Relaxed surfaces of Sb3Se4 (C2/m)

Miller indices refer to the conventional cell with roughly a = 7.6 Å, b = 4.1 Å, c = 13.7 Å, beta = 102.4°. A slab's termination, or an adsorbate's site, needn't be the most stable one. Unless it was free, the lattice is the bulk crystal's, which may come from another functional.

A (001) slab (Sb3Se4), relaxed in r2SCAN+rVV10:
7
Lattice="3.9492 0 0 1.9746 3.8311 0 0 0 24.2861" pbc="T T F"
Se 3.949 2.566 7.137
Sb 1.975 3.611 8.587
Se 1.975 1.446 10.488
Sb 3.949 2.696 12.143
Se 3.949 0.114 13.798
Sb 1.975 1.78 15.699
Se 3.949 2.825 17.149
